Relaxed structures from a DFT study of Cl on S's site beside a vacancy of S in the same plane in free-standing monolayer 2H-MoS2

They can include metastable forms and reference structures, such as a clean host or a free molecule. Learned potentials proposed many of the starting structures, and made any amorphous part.

A slab (ClMo36S70, charge +2, net moment 1 μB), relaxed in r2SCAN+rVV10:
107
Lattice="19.0338 0 0 -9.5169 16.4837 0 0 0 19" pbc="T T F"
S 12.694 1.839 7.946
S 15.898 1.849 7.921
S -1.6 4.571 7.863
S 1.584 4.582 7.925
S 14.282 4.605 7.91
S -3.192 7.306 7.908
S 0.015 7.296 7.909
S -1.588 10.067 7.945
S -0.023 1.828 7.977
S 6.339 1.841 7.967
S 9.516 1.84 7.961
S 3.16 1.85 7.963
S 4.755 4.588 7.974
S 7.929 4.588 7.976
S 11.104 4.591 7.964
S 3.178 7.323 7.968
S 6.346 7.33 7.983
S 9.514 7.332 7.981
S 12.681 7.331 7.965
S -4.768 10.068 7.964
S 1.593 10.064 7.964
S 4.764 10.073 7.982
S 7.932 10.075 7.991
S 11.097 10.075 7.983
S -6.356 12.82 7.98
S -3.181 12.822 7.963
S 0.003 12.82 7.961
S 3.183 12.822 7.975
S 6.352 12.821 7.986
S 9.515 12.819 7.991
S -7.957 15.566 7.98
S -4.774 15.575 7.969
S -1.591 15.573 7.961
S 1.594 15.572 7.962
S 4.781 15.577 7.97
S 7.947 15.563 7.98
Mo -3.133 5.469 9.434
Mo -0.055 5.455 9.433
Mo 3.152 0.015 9.522
Mo 6.339 0.007 9.517
Mo 9.519 0.006 9.512
Mo 12.702 0.013 9.51
Mo 15.886 0.03 9.517
Mo -1.605 2.831 9.45
Mo 1.572 2.77 9.505
Mo 4.751 2.757 9.525
Mo 7.931 2.752 9.521
Mo 11.113 2.756 9.509
Mo 14.303 2.773 9.475
Mo 3.154 5.495 9.521
Mo 6.341 5.498 9.534
Mo 9.521 5.498 9.53
Mo 12.705 5.497 9.51
Mo -1.588 8.199 9.466
Mo 1.575 8.22 9.508
Mo 4.753 8.239 9.534
Mo 7.93 8.241 9.542
Mo 11.107 8.24 9.534
Mo 14.282 8.226 9.508
Mo -3.172 10.979 9.508
Mo -0.003 10.977 9.506
Mo 3.171 10.984 9.527
Mo 6.345 10.99 9.543
Mo 9.517 10.988 9.546
Mo 12.69 10.984 9.532
Mo -4.765 13.739 9.523
Mo -1.588 13.736 9.512
Mo 1.589 13.74 9.517
Mo 4.766 13.747 9.531
Mo 7.931 13.738 9.547
Mo 11.1 13.738 9.545
Mo 9.508 16.479 9.538
S 12.717 1.855 11.049
S 15.893 1.93 11.034
S 1.497 4.59 11.033
S 14.359 4.583 11.027
S -0.053 7.242 11.02
S -3.127 7.25 11.02
S -1.587 10.032 11.043
S 6.344 1.835 11.075
S 9.527 1.836 11.067
Cl -0.044 1.916 11.137
S 3.158 1.853 11.068
S 4.742 4.583 11.082
S 7.933 4.577 11.083
S 11.125 4.578 11.07
S 3.154 7.322 11.076
S 6.339 7.324 11.092
S 9.523 7.322 11.091
S 12.706 7.317 11.072
S -4.743 10.055 11.069
S 1.569 10.054 11.065
S 4.749 10.072 11.089
S 7.929 10.072 11.098
S 11.111 10.069 11.093
S -6.337 12.818 11.087
S -3.17 12.813 11.066
S -0.003 12.813 11.063
S 3.169 12.826 11.077
S 6.338 12.825 11.096
S 9.518 12.82 11.103
S -7.933 15.578 11.09
S -4.767 15.578 11.073
S -1.586 15.57 11.065
S 1.594 15.579 11.064
S 4.773 15.6 11.071
S 7.923 15.577 11.089

A slab (ClMo36S70, charge +2, net moment 3 μB), relaxed in r2SCAN+rVV10:
107
Lattice="19.0338 0 0 -9.5169 16.4837 0 0 0 19" pbc="T T F"
S 12.683 1.838 7.94
S 15.851 1.809 7.886
S 1.621 4.57 7.907
S 14.267 4.609 7.922
S -3.205 7.313 7.914
S 0.026 7.343 7.879
S 3.187 7.329 7.949
S -1.593 10.074 7.935
S 1.595 10.081 7.941
S -0.003 12.825 7.948
S 4.761 15.56 7.947
S 0.013 1.806 7.957
S 3.167 1.848 7.959
S 6.342 1.838 7.961
S 9.513 1.839 7.957
S -1.597 4.562 7.961
S 4.77 4.585 7.958
S 7.935 4.586 7.969
S 11.103 4.591 7.961
S 6.353 7.329 7.968
S 9.519 7.33 7.975
S 12.682 7.329 7.97
S -4.77 10.067 7.961
S 4.767 10.075 7.961
S 7.936 10.071 7.975
S 11.1 10.07 7.976
S -6.353 12.816 7.972
S -3.184 12.823 7.957
S 3.177 12.822 7.954
S 6.351 12.815 7.965
S 9.519 12.812 7.976
S -7.949 15.556 7.967
S -4.773 15.573 7.965
S -1.594 15.573 7.957
S 1.584 15.572 7.95
S 7.947 15.551 7.961
Mo 17.388 2.706 9.414
Mo 0.012 5.535 9.4
Mo 3.152 0.01 9.515
Mo 6.338 0.006 9.514
Mo 9.516 0.005 9.507
Mo 12.695 0.005 9.498
Mo 15.866 0.004 9.494
Mo 1.585 2.776 9.495
Mo 4.758 2.757 9.517
Mo 7.93 2.751 9.517
Mo 11.106 2.754 9.506
Mo 14.291 2.761 9.472
Mo -3.164 5.5 9.456
Mo 3.172 5.498 9.501
Mo 6.347 5.499 9.523
Mo 9.521 5.498 9.526
Mo 12.695 5.495 9.518
Mo -4.754 8.235 9.516
Mo -1.585 8.21 9.458
Mo 1.583 8.243 9.487
Mo 4.761 8.245 9.514
Mo 7.932 8.241 9.529
Mo 11.105 8.241 9.532
Mo -3.175 10.982 9.503
Mo -0.001 10.984 9.492
Mo 3.172 10.989 9.507
Mo 6.347 10.988 9.523
Mo 9.518 10.986 9.534
Mo 12.688 10.983 9.527
Mo -4.766 13.738 9.519
Mo -1.591 13.735 9.505
Mo 1.587 13.738 9.504
Mo 4.761 13.738 9.511
Mo 7.929 13.729 9.527
Mo 11.101 13.732 9.533
Mo 9.513 16.466 9.518
S 12.709 1.846 11.042
S 15.865 1.874 11.033
S 1.521 4.616 11.018
S 14.337 4.582 11.032
S -3.133 7.278 11.031
S -0.027 7.28 11.019
S -1.584 10.038 11.032
S 1.577 10.065 11.05
S 6.343 1.835 11.071
S 9.523 1.833 11.064
Cl -0.053 1.889 11.121
S 3.159 1.854 11.057
S 4.749 4.587 11.071
S 7.932 4.578 11.077
S 11.113 4.574 11.073
S 3.161 7.33 11.053
S 6.339 7.328 11.078
S 9.518 7.324 11.086
S 12.699 7.321 11.077
S -4.747 10.065 11.07
S 4.752 10.074 11.07
S 7.927 10.072 11.085
S 11.107 10.071 11.088
S -6.34 12.817 11.081
S -3.171 12.814 11.061
S -0.002 12.813 11.052
S 3.168 12.823 11.061
S 6.336 12.819 11.076
S 9.514 12.816 11.089
S -7.936 15.57 11.078
S -4.77 15.577 11.069
S -1.587 15.568 11.061
S 1.592 15.574 11.055
S 4.764 15.58 11.056
S 7.918 15.566 11.066

A slab (ClMo36S70, charge +1), relaxed in r2SCAN+rVV10:
107
Lattice="19.0338 0 0 -9.5169 16.4837 0 0 0 19" pbc="T T F"
S 12.691 1.839 7.946
S 15.896 1.85 7.923
S -1.601 4.573 7.863
S 1.585 4.584 7.925
S 14.279 4.606 7.91
S -3.193 7.307 7.908
S 0.014 7.298 7.908
S -1.588 10.07 7.943
S -0.024 1.829 7.979
S 6.341 1.841 7.967
S 9.516 1.84 7.961
S 3.162 1.85 7.963
S 4.756 4.589 7.971
S 7.929 4.588 7.974
S 11.103 4.591 7.961
S 3.178 7.326 7.965
S 6.346 7.33 7.98
S 9.514 7.331 7.978
S 12.68 7.332 7.962
S -4.768 10.069 7.961
S 1.592 10.066 7.959
S 4.762 10.074 7.978
S 7.931 10.075 7.986
S 11.097 10.075 7.981
S -6.355 12.82 7.979
S -3.18 12.822 7.962
S 0.002 12.821 7.959
S 3.181 12.822 7.972
S 6.351 12.821 7.984
S 9.515 12.819 7.99
S -7.956 15.566 7.981
S -4.772 15.574 7.97
S -1.59 15.573 7.962
S 1.592 15.572 7.961
S 4.778 15.576 7.968
S 7.946 15.563 7.982
Mo -3.134 5.47 9.433
Mo -0.055 5.455 9.431
Mo 3.153 0.014 9.524
Mo 6.339 0.007 9.52
Mo 9.52 0.006 9.515
Mo 12.701 0.013 9.512
Mo 15.885 0.028 9.518
Mo -1.606 2.834 9.452
Mo 1.572 2.77 9.504
Mo 4.753 2.758 9.526
Mo 7.931 2.753 9.523
Mo 11.111 2.757 9.511
Mo 14.302 2.772 9.476
Mo 3.154 5.499 9.52
Mo 6.34 5.498 9.534
Mo 9.522 5.498 9.529
Mo 12.705 5.5 9.509
Mo -1.588 8.202 9.465
Mo 1.576 8.221 9.506
Mo 4.755 8.241 9.532
Mo 7.93 8.242 9.54
Mo 11.105 8.241 9.532
Mo 14.281 8.226 9.507
Mo -6.343 10.983 9.531
Mo -3.174 10.979 9.509
Mo -0.002 10.978 9.507
Mo 3.169 10.985 9.527
Mo 6.344 10.99 9.541
Mo 9.517 10.988 9.545
Mo -4.764 13.738 9.525
Mo -1.588 13.736 9.514
Mo 1.589 13.739 9.518
Mo 4.765 13.746 9.531
Mo 7.93 13.737 9.547
Mo 11.1 13.738 9.545
Mo 9.507 16.479 9.539
S 15.891 1.929 11.036
S 1.498 4.592 11.034
S 14.357 4.584 11.029
S -0.052 7.245 11.021
S -3.129 7.252 11.021
S -1.587 10.032 11.044
S 6.344 1.836 11.077
S 9.527 1.837 11.071
Cl -0.045 1.918 11.137
S 3.158 1.854 11.068
S 12.716 1.856 11.051
S 4.741 4.586 11.084
S 7.933 4.58 11.085
S 11.125 4.58 11.073
S 3.154 7.325 11.078
S 6.339 7.326 11.093
S 9.522 7.323 11.092
S 12.705 7.319 11.075
S -4.744 10.053 11.072
S 1.57 10.053 11.068
S 4.749 10.072 11.09
S 7.928 10.071 11.1
S 11.11 10.068 11.094
S -6.337 12.816 11.089
S -3.169 12.812 11.07
S -0.003 12.812 11.066
S 3.169 12.825 11.08
S 6.337 12.823 11.097
S 9.517 12.818 11.104
S -7.933 15.577 11.092
S -4.767 15.577 11.076
S -1.585 15.57 11.07
S 1.594 15.578 11.068
S 4.771 15.598 11.075
S 7.921 15.576 11.092

A slab (ClMo36S70, charge +1, net moment 2 μB), relaxed in r2SCAN+rVV10:
107
Lattice="19.0338 0 0 -9.5169 16.4837 0 0 0 19" pbc="T T F"
S 12.685 1.84 7.937
S 15.852 1.815 7.882
S -1.597 4.564 7.94
S 1.612 4.574 7.911
S 14.274 4.609 7.922
S -3.2 7.312 7.912
S 0.023 7.338 7.881
S 3.183 7.329 7.948
S -1.592 10.074 7.932
S 1.593 10.078 7.939
S -3.182 12.823 7.949
S -0.002 12.824 7.941
S 3.175 12.821 7.948
S -1.593 15.574 7.949
S 1.585 15.572 7.943
S 4.761 15.562 7.941
S 0.013 1.81 7.951
S 6.342 1.84 7.956
S 9.514 1.84 7.95
S 3.164 1.852 7.957
S 4.765 4.587 7.957
S 7.934 4.587 7.964
S 11.105 4.591 7.957
S 6.351 7.329 7.963
S 9.519 7.33 7.969
S 12.685 7.329 7.965
S -4.767 10.066 7.955
S 4.764 10.074 7.955
S 7.935 10.07 7.968
S 11.101 10.069 7.969
S -6.352 12.816 7.965
S 6.349 12.815 7.958
S 9.518 12.812 7.968
S -7.948 15.558 7.961
S -4.772 15.575 7.958
S 7.946 15.553 7.954
Mo 17.393 2.714 9.412
Mo -0.001 5.533 9.412
Mo 3.153 0.011 9.511
Mo 6.338 0.006 9.509
Mo 9.517 0.004 9.502
Mo 12.694 0.006 9.494
Mo 15.866 0.007 9.49
Mo 1.581 2.777 9.497
Mo 4.757 2.756 9.515
Mo 7.931 2.752 9.513
Mo 11.106 2.754 9.503
Mo 14.292 2.761 9.473
Mo -3.154 5.503 9.46
Mo 3.169 5.5 9.504
Mo 6.345 5.499 9.52
Mo 9.521 5.498 9.522
Mo 12.698 5.496 9.516
Mo -4.752 8.234 9.514
Mo -1.584 8.214 9.461
Mo 1.58 8.242 9.49
Mo 4.759 8.245 9.513
Mo 7.932 8.242 9.525
Mo 11.105 8.241 9.527
Mo -3.174 10.984 9.499
Mo 0 10.985 9.49
Mo 3.171 10.989 9.505
Mo 6.344 10.988 9.518
Mo 9.518 10.985 9.527
Mo 12.689 10.984 9.521
Mo -4.764 13.738 9.513
Mo -1.589 13.737 9.5
Mo 1.586 13.739 9.499
Mo 4.76 13.738 9.506
Mo 7.929 13.73 9.521
Mo 11.101 13.733 9.527
Mo 9.512 16.467 9.513
S 12.706 1.845 11.042
S 15.868 1.876 11.03
S 1.517 4.616 11.02
S 14.34 4.583 11.03
S -3.13 7.281 11.034
S -0.032 7.283 11.025
S -1.584 10.045 11.035
S 6.345 1.834 11.069
S 9.523 1.832 11.062
Cl -0.053 1.887 11.119
S 3.16 1.853 11.057
S 4.75 4.587 11.071
S 7.932 4.579 11.075
S 11.113 4.574 11.07
S 3.161 7.332 11.056
S 6.34 7.329 11.077
S 9.518 7.324 11.083
S 12.699 7.322 11.075
S -4.746 10.067 11.067
S 1.576 10.068 11.051
S 4.751 10.076 11.069
S 7.927 10.073 11.081
S 11.107 10.072 11.083
S -6.339 12.817 11.076
S -3.169 12.817 11.059
S -0.002 12.816 11.051
S 3.168 12.824 11.059
S 6.336 12.82 11.072
S 9.514 12.816 11.083
S -7.936 15.57 11.074
S -4.768 15.577 11.065
S -1.587 15.568 11.058
S 1.591 15.573 11.053
S 4.763 15.581 11.053
S 7.917 15.567 11.06

A slab (ClMo36S70, net moment 1 μB), relaxed in r2SCAN+rVV10:
107
Lattice="19.0338 0 0 -9.5169 16.4837 0 0 0 19" pbc="T T F"
S 15.857 1.827 7.911
S -1.587 4.561 7.866
S 1.614 4.572 7.92
S 14.286 4.6 7.936
S -3.184 7.299 7.934
S 0.013 7.336 7.897
S -0.009 1.835 7.987
S 3.166 1.85 7.979
S 6.341 1.839 7.987
S 9.509 1.838 7.98
S 12.674 1.833 7.957
S 4.767 4.586 7.983
S 7.935 4.587 7.995
S 11.108 4.59 7.983
S 3.183 7.33 7.97
S 6.353 7.329 7.995
S 9.522 7.329 8.001
S 12.69 7.327 7.988
S -4.764 10.064 7.985
S -1.593 10.079 7.957
S 1.59 10.08 7.966
S 4.764 10.077 7.989
S 7.937 10.073 8.004
S 11.104 10.071 8.004
S -6.353 12.819 8.001
S -3.184 12.825 7.983
S -0.004 12.826 7.974
S 3.175 12.823 7.983
S 6.35 12.82 7.995
S 9.519 12.818 8.006
S -7.953 15.567 7.995
S -4.774 15.575 7.992
S -1.596 15.574 7.982
S 1.581 15.57 7.975
S 4.763 15.568 7.975
S 7.944 15.563 7.988
Mo 17.367 2.794 9.435
Mo -0.027 5.497 9.398
Mo 3.151 0.016 9.542
Mo 6.337 0.008 9.542
Mo 9.514 0.005 9.533
Mo 12.691 0.008 9.523
Mo 15.87 0.019 9.519
Mo 19.022 -0.001 9.541
Mo 1.582 2.788 9.508
Mo 4.754 2.757 9.542
Mo 7.929 2.752 9.544
Mo 11.105 2.752 9.529
Mo 14.283 2.757 9.488
Mo -3.107 5.45 9.459
Mo 3.162 5.502 9.52
Mo 6.344 5.498 9.55
Mo 12.712 5.494 9.531
Mo -4.744 8.22 9.53
Mo -1.584 8.214 9.48
Mo 1.576 8.233 9.505
Mo 4.757 8.244 9.541
Mo -3.172 10.982 9.529
Mo -0.003 10.984 9.52
Mo 3.168 10.989 9.536
Mo -4.765 13.74 9.547
Mo -1.591 13.738 9.534
Mo 1.583 13.739 9.532
Mo 4.759 13.743 9.54
Mo 9.526 5.495 9.551
Mo 7.934 8.242 9.558
Mo 11.112 8.238 9.556
Mo -6.339 10.982 9.554
Mo 6.345 10.99 9.552
Mo 9.52 10.987 9.563
Mo -7.934 13.74 9.563
Mo 7.929 13.739 9.556
S 1.496 4.615 11.035
S 14.368 4.568 11.05
S -3.109 7.242 11.044
S -0.045 7.252 11.027
S 6.34 1.838 11.098
S 9.522 1.834 11.091
S 12.704 1.847 11.065
Cl -0.075 1.926 11.134
S 3.15 1.861 11.08
S 15.863 1.909 11.054
S 4.738 4.589 11.095
S 7.934 4.58 11.104
S 11.13 4.575 11.094
S 3.151 7.327 11.077
S 6.337 7.328 11.106
S 9.525 7.322 11.112
S 12.715 7.312 11.098
S -4.738 10.05 11.094
S -1.584 10.038 11.06
S 1.57 10.054 11.077
S 4.748 10.073 11.099
S 7.928 10.073 11.114
S 11.113 10.067 11.114
S -6.339 12.817 11.109
S -3.17 12.814 11.091
S -0.004 12.813 11.082
S 3.166 12.824 11.091
S 6.335 12.825 11.105
S 9.515 12.822 11.117
S -7.941 15.584 11.105
S -4.771 15.581 11.097
S -1.589 15.57 11.09
S 1.589 15.575 11.084
S 4.765 15.592 11.082
S 7.916 15.582 11.094

A slab (ClMo36S70, charge +1), relaxed in HSE06:
107
Lattice="18.902 0 0 -9.451 16.3696 0 0 0 19" pbc="T T F"
S 15.789 1.836 7.932
S -1.589 4.541 7.874
S 1.573 4.553 7.936
S 14.183 4.576 7.919
S 0.015 7.245 7.918
S -3.172 7.254 7.918
S -0.027 1.816 7.986
S 3.139 1.837 7.973
S 6.296 1.828 7.976
S 9.449 1.826 7.969
S 12.603 1.825 7.953
S 4.722 4.557 7.981
S 7.874 4.557 7.983
S 11.026 4.559 7.969
S 3.156 7.275 7.975
S 6.302 7.279 7.989
S 9.448 7.281 7.987
S 12.593 7.281 7.971
S -4.735 9.999 7.969
S -1.577 10 7.951
S 1.581 9.995 7.968
S 4.729 10.004 7.987
S 7.876 10.005 7.995
S 11.02 10.005 7.989
S -6.312 12.731 7.988
S -3.159 12.733 7.97
S 0.002 12.732 7.967
S 3.159 12.732 7.98
S 6.306 12.732 7.992
S 9.449 12.73 7.998
S -7.903 15.459 7.991
S -4.74 15.466 7.979
S -1.579 15.464 7.97
S 1.58 15.463 7.968
S 4.745 15.467 7.976
S 7.893 15.455 7.991
Mo -3.111 5.431 9.435
Mo -0.055 5.417 9.433
Mo 3.131 0.014 9.525
Mo 6.295 0.006 9.52
Mo 9.454 0.005 9.514
Mo 12.613 0.012 9.51
Mo 15.775 0.027 9.518
Mo 4.719 2.738 9.527
Mo 7.876 2.734 9.523
Mo 11.034 2.738 9.51
Mo -1.594 2.814 9.453
Mo 1.56 2.751 9.506
Mo 14.204 2.752 9.475
Mo 3.131 5.461 9.521
Mo 6.295 5.46 9.535
Mo 9.456 5.459 9.53
Mo 12.618 5.461 9.509
Mo -1.577 8.144 9.466
Mo 1.565 8.164 9.507
Mo 4.721 8.183 9.534
Mo 7.875 8.185 9.541
Mo 11.028 8.184 9.533
Mo 14.182 8.168 9.507
Mo -3.152 10.902 9.509
Mo -0.002 10.901 9.507
Mo 3.147 10.909 9.527
Mo 6.299 10.913 9.541
Mo 9.451 10.912 9.545
Mo 12.603 10.907 9.532
Mo -4.731 13.642 9.525
Mo -1.577 13.64 9.514
Mo 1.577 13.643 9.518
Mo 7.875 13.642 9.547
Mo 11.023 13.643 9.546
Mo 4.731 13.65 9.531
Mo 9.44 16.367 9.542
S 12.628 1.842 11.041
S 15.777 1.913 11.029
S 1.488 4.561 11.029
S 14.256 4.55 11.022
S -3.107 7.204 11.015
S -0.052 7.196 11.015
S -1.576 9.962 11.035
S 3.137 1.84 11.061
S 6.3 1.823 11.069
S 9.461 1.824 11.062
Cl -0.045 1.907 11.126
S 7.878 4.547 11.077
S 11.048 4.548 11.065
S 4.708 4.554 11.077
S 3.132 7.274 11.072
S 6.295 7.275 11.086
S 9.456 7.272 11.084
S 12.617 7.268 11.068
S -4.711 9.984 11.064
S 1.558 9.984 11.061
S 4.716 10.002 11.083
S 7.873 10.002 11.092
S 11.034 9.998 11.086
S -6.293 12.726 11.081
S -3.147 12.722 11.061
S -0.003 12.723 11.058
S 3.146 12.736 11.072
S 6.292 12.734 11.088
S 9.451 12.729 11.096
S -7.877 15.468 11.085
S -4.733 15.469 11.068
S -1.574 15.461 11.061
S 1.583 15.47 11.059
S 4.737 15.489 11.066
S 7.863 15.466 11.085

A slab (ClMo36S70, net moment 1 μB), relaxed in HSE06:
107
Lattice="18.902 0 0 -9.451 16.3696 0 0 0 19" pbc="T T F"
S 15.745 1.811 7.92
S -1.577 4.528 7.879
S 1.605 4.535 7.932
S 14.186 4.569 7.943
S -3.164 7.25 7.941
S 0.013 7.288 7.905
S -0.003 1.818 7.993
S 3.145 1.834 7.991
S 6.298 1.824 7.996
S 9.443 1.824 7.988
S 12.585 1.819 7.965
S 4.734 4.552 7.991
S 7.879 4.554 8.002
S 11.029 4.558 7.991
S 3.161 7.279 7.979
S 6.308 7.278 8.003
S 9.455 7.279 8.009
S 12.6 7.277 7.996
S -4.732 9.996 7.994
S -1.583 10.011 7.966
S 1.579 10.01 7.975
S 4.731 10.007 7.997
S 7.881 10.004 8.013
S 11.026 10.002 8.013
S -6.309 12.729 8.012
S -3.162 12.736 7.993
S -0.005 12.738 7.983
S 3.153 12.734 7.991
S 6.306 12.731 8.005
S 9.452 12.729 8.017
S -7.898 15.458 8.008
S -4.74 15.465 8.003
S -1.585 15.465 7.992
S 1.57 15.461 7.984
S 4.73 15.458 7.984
S 7.891 15.454 8.001
Mo 17.253 2.767 9.434
Mo -0.025 5.464 9.4
Mo 3.131 0.014 9.547
Mo 6.293 0.006 9.544
Mo 9.448 0.003 9.534
Mo 12.602 0.007 9.523
Mo 15.758 0.017 9.522
Mo 18.891 -0.001 9.547
Mo 4.723 2.736 9.543
Mo 7.875 2.732 9.544
Mo 11.027 2.732 9.528
Mo 14.182 2.739 9.488
Mo 1.574 2.763 9.515
Mo -3.091 5.417 9.456
Mo 3.141 5.463 9.52
Mo 6.3 5.459 9.549
Mo 12.622 5.457 9.53
Mo -4.713 8.164 9.53
Mo -1.575 8.159 9.481
Mo 1.565 8.177 9.506
Mo 4.724 8.186 9.541
Mo -3.151 10.907 9.53
Mo -0.003 10.908 9.52
Mo 3.146 10.912 9.537
Mo -4.731 13.643 9.55
Mo -1.58 13.642 9.535
Mo 1.572 13.644 9.533
Mo 4.725 13.647 9.542
Mo 9.459 5.457 9.55
Mo 7.878 8.184 9.558
Mo 11.034 8.181 9.556
Mo -6.296 10.905 9.555
Mo 6.3 10.914 9.554
Mo 9.453 10.911 9.564
Mo -7.878 13.643 9.566
Mo 7.874 13.643 9.559
S 15.75 1.894 11.046
S 14.265 4.537 11.041
S 1.489 4.586 11.028
S -3.09 7.196 11.036
S -0.045 7.208 11.022
S 3.134 1.846 11.078
S 6.298 1.824 11.091
S 9.457 1.821 11.083
S 12.615 1.834 11.057
Cl -0.07 1.91 11.121
S 7.879 4.547 11.095
S 11.051 4.543 11.085
S 4.707 4.557 11.087
S 3.129 7.276 11.07
S 6.293 7.276 11.098
S 9.458 7.271 11.103
S 12.625 7.262 11.09
S -4.706 9.979 11.086
S -1.573 9.969 11.052
S 1.559 9.985 11.069
S 4.714 10.003 11.092
S 7.872 10.002 11.107
S 11.035 9.997 11.108
S -6.295 12.727 11.104
S -3.148 12.724 11.085
S -0.003 12.724 11.075
S 3.143 12.734 11.084
S 6.29 12.735 11.099
S 9.448 12.732 11.112
S -7.885 15.473 11.101
S -4.736 15.47 11.092
S -1.577 15.461 11.084
S 1.578 15.466 11.076
S 4.73 15.483 11.076
S 7.859 15.472 11.089

A slab (ClMo36S70, charge -1, net moment 2 μB), relaxed in r2SCAN+rVV10:
107
Lattice="19.0338 0 0 -9.5169 16.4837 0 0 0 19" pbc="T T F"
S 12.675 1.827 7.949
S 15.858 1.836 7.916
S -1.601 4.56 7.855
S 1.625 4.565 7.897
S 14.251 4.576 7.901
S -3.185 7.344 7.893
S 0.003 7.327 7.893
S -1.589 10.085 7.945
S 0.008 1.824 7.966
S 3.179 1.84 7.958
S 6.348 1.833 7.972
S 9.51 1.831 7.969
S 4.769 4.581 7.968
S 7.932 4.582 7.979
S 11.096 4.582 7.963
S 3.178 7.325 7.959
S 6.348 7.327 7.982
S 9.516 7.328 7.983
S 12.684 7.331 7.961
S -4.765 10.08 7.964
S 1.587 10.075 7.958
S 4.761 10.076 7.981
S 7.932 10.075 7.992
S 11.101 10.076 7.986
S -6.351 12.823 7.987
S -3.179 12.828 7.971
S -0.001 12.827 7.967
S 3.175 12.823 7.979
S 6.349 12.824 7.99
S 9.517 12.822 7.996
S -7.948 15.565 7.984
S -4.766 15.571 7.978
S -1.59 15.571 7.972
S 1.584 15.568 7.97
S 4.766 15.571 7.972
S 7.945 15.568 7.984
Mo -1.611 2.788 9.426
Mo -0.004 5.447 9.379
Mo -3.16 5.492 9.393
Mo 0.001 0 9.534
Mo 3.161 0.01 9.528
Mo 6.342 0.004 9.529
Mo 9.515 0.002 9.526
Mo 12.689 0.007 9.519
Mo 15.874 0.022 9.513
Mo 4.762 2.749 9.524
Mo 7.931 2.747 9.53
Mo 11.102 2.748 9.516
Mo 1.597 2.782 9.482
Mo 14.273 2.759 9.48
Mo 3.163 5.491 9.506
Mo 6.343 5.494 9.534
Mo 9.522 5.493 9.533
Mo 12.701 5.492 9.501
Mo -4.746 8.234 9.499
Mo -1.592 8.223 9.466
Mo 1.571 8.226 9.492
Mo 4.753 8.239 9.529
Mo 7.931 8.24 9.542
Mo 11.109 8.24 9.532
Mo -6.34 10.987 9.536
Mo -3.171 10.988 9.515
Mo -0.004 10.986 9.511
Mo 3.165 10.986 9.529
Mo 6.343 10.99 9.543
Mo 9.519 10.989 9.549
Mo -4.76 13.74 9.534
Mo -1.589 13.738 9.525
Mo 1.584 13.739 9.527
Mo 4.759 13.745 9.536
Mo 7.932 13.741 9.549
Mo -7.93 13.74 9.551
S 15.885 1.923 11.035
S 1.504 4.593 11.036
S 14.36 4.586 11.022
S -3.126 7.25 11.02
S -0.051 7.223 10.999
S -1.585 10.039 11.048
S 6.344 1.834 11.085
S 9.523 1.833 11.081
S 12.703 1.848 11.058
Cl -0.046 1.917 11.145
S 3.158 1.857 11.061
S 4.74 4.581 11.08
S 7.934 4.577 11.088
S 11.128 4.577 11.074
S 3.144 7.318 11.062
S 6.336 7.323 11.091
S 9.526 7.321 11.091
S 12.716 7.313 11.065
S 1.565 10.046 11.067
S -4.74 10.052 11.074
S 4.746 10.068 11.089
S 7.928 10.071 11.1
S 11.113 10.066 11.095
S -6.336 12.817 11.095
S -3.169 12.813 11.08
S -0.004 12.812 11.076
S 3.166 12.821 11.085
S 6.337 12.826 11.097
S 9.517 12.821 11.106
S -7.932 15.582 11.095
S -4.765 15.578 11.084
S -1.587 15.568 11.082
S 1.589 15.574 11.079
S 4.767 15.596 11.077
S 7.922 15.587 11.086
